Relaxed surfaces of TaSc3N4 (Pm-3m)

Miller indices refer to the conventional cell with roughly a = 4.4 Å. A slab's termination, or an adsorbate's site, needn't be the most stable one. Unless it was free, the lattice is the bulk crystal's, which may come from another functional.

A (100) slab (12 N, 9 Sc and 3 Ta atoms), relaxed in r2SCAN with the first 8 atoms held:
24
Lattice="4.4425 0 0 0 4.4425 0 0 0 26.0063" pbc="T T F"
N 0 0 11.893
Sc 2.221 0 11.893
Sc 0 2.221 11.893
N 2.221 2.221 11.893
Ta 0 0 14.114
N 2.221 0 14.114
N 0 2.221 14.114
Sc 2.221 2.221 14.114
N 2.221 2.221 7.435
N 0 0 7.5
Sc 2.221 0 7.481
Sc 0 2.221 7.481
N 2.221 0 9.645
N 0 2.221 9.645
Ta 0 0 9.669
Sc 2.221 2.221 9.661
N 0 0 16.318
Sc 2.221 0 16.33
Sc 0 2.221 16.33
N 2.221 2.221 16.363
Ta 0 0 18.369
Sc 2.221 2.221 18.533
N 2.221 0 18.575
N 0 2.221 18.575

A (110) slab (16 N, 12 Sc and 4 Ta atoms), relaxed in r2SCAN:
32
Lattice="4.4425 0 0 0 6.2827 0 0 0 27.4654" pbc="T T F"
N 0 4.559 7.594
Sc 2.221 4.652 7.594
N 2.221 3.209 9.036
N 2.221 6.188 8.968
Sc 0 6.268 8.97
Ta 0 3.28 9.147
Sc 2.221 1.558 10.47
N 0 1.569 10.574
N 0 4.74 10.601
Sc 2.221 4.728 10.644
Ta 0 0.043 12.086
N 2.221 0.035 12.154
Sc 0 3.133 12.182
N 2.221 3.144 12.171
N 0 1.57 13.716
Sc 2.221 1.586 13.712
N 0 4.711 13.749
Sc 2.221 4.727 13.754
N 2.221 0.003 15.294
N 2.221 3.176 15.311
Sc 0 6.274 15.283
Ta 0 3.185 15.379
Sc 2.221 1.587 16.821
N 0 1.599 16.865
N 0 4.711 16.892
Sc 2.221 4.699 16.995
Ta 0 0.138 18.319
N 2.221 0.068 18.43
N 2.221 3.046 18.498
Sc 0 3.126 18.496
N 0 1.418 19.872
Sc 2.221 1.511 19.871

A (310) slab (32 N, 24 Sc and 8 Ta atoms), relaxed in r2SCAN with the first 20 atoms held:
64
Lattice="4.4425 0 0 0 14.0485 0 0 0 26.1388" pbc="T T F"
N 0 2.107 11.665
Sc 2.221 2.107 11.665
N 0 9.132 11.665
Sc 2.221 9.132 11.665
Sc 0 0 12.367
N 2.221 0 12.367
Ta 0 7.024 12.367
N 2.221 7.024 12.367
N 0 4.917 13.069
Sc 2.221 4.917 13.069
N 0 11.941 13.069
Sc 2.221 11.941 13.069
Ta 0 2.81 13.772
N 2.221 2.81 13.772
Sc 0 9.834 13.772
N 2.221 9.834 13.772
N 0 0.702 14.474
Sc 2.221 0.702 14.474
N 0 7.727 14.474
Sc 2.221 7.727 14.474
Sc 2.221 0.512 7.517
N 0 0.591 7.553
N 2.221 5.493 8.157
Sc 0 12.607 8.222
N 2.221 12.627 8.152
Ta 0 5.395 8.39
N 0 3.477 8.843
Sc 2.221 10.545 8.919
Sc 2.221 3.533 8.954
N 0 10.566 8.957
Ta 0 1.443 9.443
N 2.221 1.378 9.459
Sc 0 8.522 9.594
N 2.221 8.518 9.587
N 0 6.36 10.247
Sc 2.221 6.399 10.156
N 0 13.341 10.238
Sc 2.221 13.342 10.294
Sc 0 4.228 10.994
N 2.221 4.199 10.982
N 2.221 11.243 10.954
Ta 0 11.253 11.033
Sc 0 5.615 15.135
Ta 0 12.627 15.127
N 2.221 5.626 15.178
N 2.221 12.635 15.19
Sc 2.221 3.527 15.845
N 0 3.501 15.86
N 0 10.502 15.945
Sc 2.221 10.465 16.011
Ta 0 8.295 16.447
N 2.221 8.369 16.57
Sc 0 1.357 16.722
N 2.221 1.429 16.741
Sc 2.221 6.342 17.234
N 0 13.264 17.175
Sc 2.221 13.278 17.228
N 0 6.386 17.29
Ta 0 4.248 17.749
N 2.221 4.289 17.95
Sc 0 11.327 17.949
N 2.221 11.378 17.981
N 0 2.446 18.693
Sc 2.221 2.398 18.665
